Relaxed structures: NiHgF3

In NiHgF3, the spins of the Ni atoms were started parallel, alternating in sign from one plane of Ni to the next, or absent. Indices refer to the conventional cell of the ordered crystal (Pm-3m). The atoms, the lattice and the sizes of the moments relaxed in each state.

NiHgF3 (Pm-3m), spins ferromagnetic, relaxed in PBEsol (Quantum ESPRESSO):
{"group": "Pm-3m", "cell": {"a": 4.0}, "sites": [["F", "3c", 0, 0.5, 0.5], ["Hg", "1a", 0, 0, 0], ["Ni", "1b", 0.5, 0.5, 0.5]]}

NiHgF3 (Pm-3m), spins ferromagnetic, relaxed in LDA (SIESTA):
{"group": "Pm-3m", "cell": {"a": 3.919}, "sites": [["F", "3c", 0, 0.5, 0.5], ["Hg", "1a", 0, 0, 0], ["Ni", "1b", 0.5, 0.5, 0.5]]}

NiHgF3 (started in Pm-3m), spins alternating (001) planes, relaxed in PBEsol (Quantum ESPRESSO):
{"group": "P4/mmm", "cell": {"a": 4.007, "c": 3.964}, "sites": [["F", "1c", 0.5, 0.5, 0], ["F", "2e", 0, 0.5, 0.5], ["Hg", "1a", 0, 0, 0], ["Ni", "1d", 0.5, 0.5, 0.5]]}

NiHgF3 (started in Pm-3m), spins alternating (001) planes, relaxed in LDA (SIESTA):
{"group": "P4/mmm", "cell": {"a": 3.928, "c": 3.881}, "sites": [["F", "1c", 0.5, 0.5, 0], ["F", "2e", 0, 0.5, 0.5], ["Hg", "1a", 0, 0, 0], ["Ni", "1d", 0.5, 0.5, 0.5]]}

NiHgF3 (started in Pm-3m), spins alternating (110) planes, relaxed in PBEsol (Quantum ESPRESSO):
{"group": "P4/mmm", "cell": {"a": 3.975, "c": 4.01}, "sites": [["F", "1c", 0.5, 0.5, 0], ["F", "2e", 0, 0.5, 0.5], ["Hg", "1a", 0, 0, 0], ["Ni", "1d", 0.5, 0.5, 0.5]]}

NiHgF3 (started in Pm-3m), spins alternating (110) planes, relaxed in LDA (SIESTA):
{"group": "P4/mmm", "cell": {"a": 3.89, "c": 3.938}, "sites": [["F", "1c", 0.5, 0.5, 0], ["F", "2e", 0, 0.5, 0.5], ["Hg", "1a", 0, 0, 0], ["Ni", "1d", 0.5, 0.5, 0.5]]}

NiHgF3 (Pm-3m), spins alternating (111) planes, relaxed in PBEsol (Quantum ESPRESSO):
{"group": "Pm-3m", "cell": {"a": 3.982}, "sites": [["F", "3c", 0, 0.5, 0.5], ["Hg", "1a", 0, 0, 0], ["Ni", "1b", 0.5, 0.5, 0.5]]}

NiHgF3 (Pm-3m), spins alternating (111) planes, relaxed in LDA (SIESTA):
{"group": "Pm-3m", "cell": {"a": 3.9}, "sites": [["F", "3c", 0, 0.5, 0.5], ["Hg", "1a", 0, 0, 0], ["Ni", "1b", 0.5, 0.5, 0.5]]}

NiHgF3 (Pm-3m), no spin, relaxed in PBEsol (Quantum ESPRESSO):
{"group": "Pm-3m", "cell": {"a": 3.958}, "sites": [["F", "3c", 0, 0.5, 0.5], ["Hg", "1a", 0, 0, 0], ["Ni", "1b", 0.5, 0.5, 0.5]]}

NiHgF3 (Pm-3m), no spin, relaxed in LDA (SIESTA):
{"group": "Pm-3m", "cell": {"a": 3.885}, "sites": [["F", "3c", 0, 0.5, 0.5], ["Hg", "1a", 0, 0, 0], ["Ni", "1b", 0.5, 0.5, 0.5]]}
